Relaxed crystal structures

CaTi3O7 (C2/c), relaxed in r2SCANh:
{"group": "C2/c", "cell": {"a": 12.238, "b": 7.221, "c": 11.094, "beta": 99.78}, "sites": [["Ca", "8f", 0.3739, 0.1311, 0.4949], ["Ti", "8f", 0.1297, 0.1413, 0.9885], ["Ti", "8f", 0.2422, 0.1265, 0.7446], ["Ti", "4e", 0.5, 0.041, 0.25], ["Ti", "4e", 0, 0.1203, 0.25], ["O", "8f", 0.308, 0.1368, 0.2819], ["O", "8f", 0.4679, 0.1399, 0.1002], ["O", "8f", 0.2011, 0.0697, 0.5693], ["O", "8f", 0.397, 0.1608, 0.7171], ["O", "8f", 0.7075, 0.1713, 0.5795], ["O", "8f", 0.9793, 0.1378, 0.4169], ["O", "8f", 0.1138, 0.0474, 0.8102]]}

CaTi2O5 (Pbam), relaxed in r2SCANh:
{"group": "Pbam", "cell": {"a": 7.54, "b": 8.51, "c": 5.843}, "sites": [["Ca", "4g", 0.1361, 0.1647, 0], ["Ti", "4f", 0, 0.5, 0.2407], ["Ti", "4h", 0.3849, 0.3575, 0.5], ["O", "4e", 0, 0, 0.2877], ["O", "4g", 0.1561, 0.4438, 0], ["O", "4h", 0.1587, 0.4258, 0.5], ["O", "8i", 0.3957, 0.2053, 0.2609]]}

CaTa2O6 (Pmn21), relaxed in r2SCANh:
{"group": "Pmn2_1", "cell": {"a": 7.736, "b": 5.537, "c": 5.392}, "sites": [["Ca", "2a", 0, 0.8052, 0.995], ["Ta", "4b", 0.2488, 0.2596, 0.0008], ["O", "2a", 0, 0.2332, 0.0683], ["O", "2a", 0, 0.7341, 0.425], ["O", "4b", 0.7792, 0.0275, 0.7334], ["O", "4b", 0.7052, 0.4522, 0.3081]]}

CaTiO3 (Pbcm), relaxed in r2SCANh:
{"group": "Pbcm", "cell": {"a": 5.398, "b": 5.434, "c": 15.192}, "sites": [["Ca", "4c", 0.7463, 0.25, 0], ["Ca", "4d", 0.2581, 0.7993, 0.25], ["Ti", "8e", 0.2454, 0.2704, 0.1254], ["O", "4c", 0.3176, 0.25, 0], ["O", "4d", 0.177, 0.2314, 0.25], ["O", "8e", 0.5422, 0.0395, 0.1435], ["O", "8e", 0.9615, 0.4604, 0.1077]]}
